Relaxed crystal structures

NbO (Pm-3m), relaxed in PBE:
{"group": "Pm-3m", "cell": {"a": 4.234}, "sites": [["Nb", "3c", 0, 0.5, 0.5], ["O", "3d", 0.5, 0, 0]]}

NbO2 (P42/mnm), relaxed in PBE:
{"group": "P4_2/mnm", "cell": {"a": 4.969, "c": 2.911}, "sites": [["Nb", "2a", 0, 0, 0], ["O", "4f", 0.2885, 0.2885, 0]]}

NbO2 (P21/c), relaxed in PBE:
{"group": "P2_1/c", "cell": {"a": 5.073, "b": 5.004, "c": 5.32, "beta": 103.53}, "sites": [["Nb", "4e", 0.2872, 0.0572, 0.2069], ["O", "4e", 0.0641, 0.3257, 0.3568], ["O", "4e", 0.4267, 0.7447, 0.4784]]}

NbO (P-62m), relaxed in PBE:
{"group": "P-62m", "cell": {"a": 4.996, "c": 3.301}, "sites": [["Nb", "1a", 0, 0, 0], ["Nb", "2d", "1/3", "2/3", 0.5], ["O", "3f", 0.4073, 0, 0]]}

Nb4O5 (Cmmm), relaxed in PBE:
{"group": "Cmmm", "cell": {"a": 4.234, "b": 12.87, "c": 4.129}, "sites": [["Nb", "2b", 0.5, 0, 0], ["Nb", "2d", 0, 0, 0.5], ["Nb", "4i", 0, 0.1603, 0], ["O", "2c", 0.5, 0, 0.5], ["O", "4i", 0, 0.3349, 0], ["O", "4j", 0, 0.1613, 0.5]]}

Nb4O3 (Pm-3m), relaxed in PBE:
{"group": "Pm-3m", "cell": {"a": 4.403}, "sites": [["Nb", "1a", 0, 0, 0], ["Nb", "3c", 0, 0.5, 0.5], ["O", "3d", 0.5, 0, 0]]}

Nb4N3 (Pm-3m), relaxed in PBE:
{"group": "Pm-3m", "cell": {"a": 4.381}, "sites": [["Nb", "1a", 0, 0, 0], ["Nb", "3c", 0, 0.5, 0.5], ["N", "3d", 0.5, 0, 0]]}

NbO (P63/mmc), relaxed in PBE:
{"group": "P6_3/mmc", "cell": {"a": 2.838, "c": 6.303}, "sites": [["Nb", "2a", 0, 0, 0], ["O", "2c", "1/3", "2/3", 0.25]]}

NbO (P-6m2), relaxed in PBE:
{"group": "P-6m2", "cell": {"a": 2.848, "c": 3.222}, "sites": [["Nb", "1a", 0, 0, 0], ["O", "1d", "1/3", "2/3", 0.5]]}
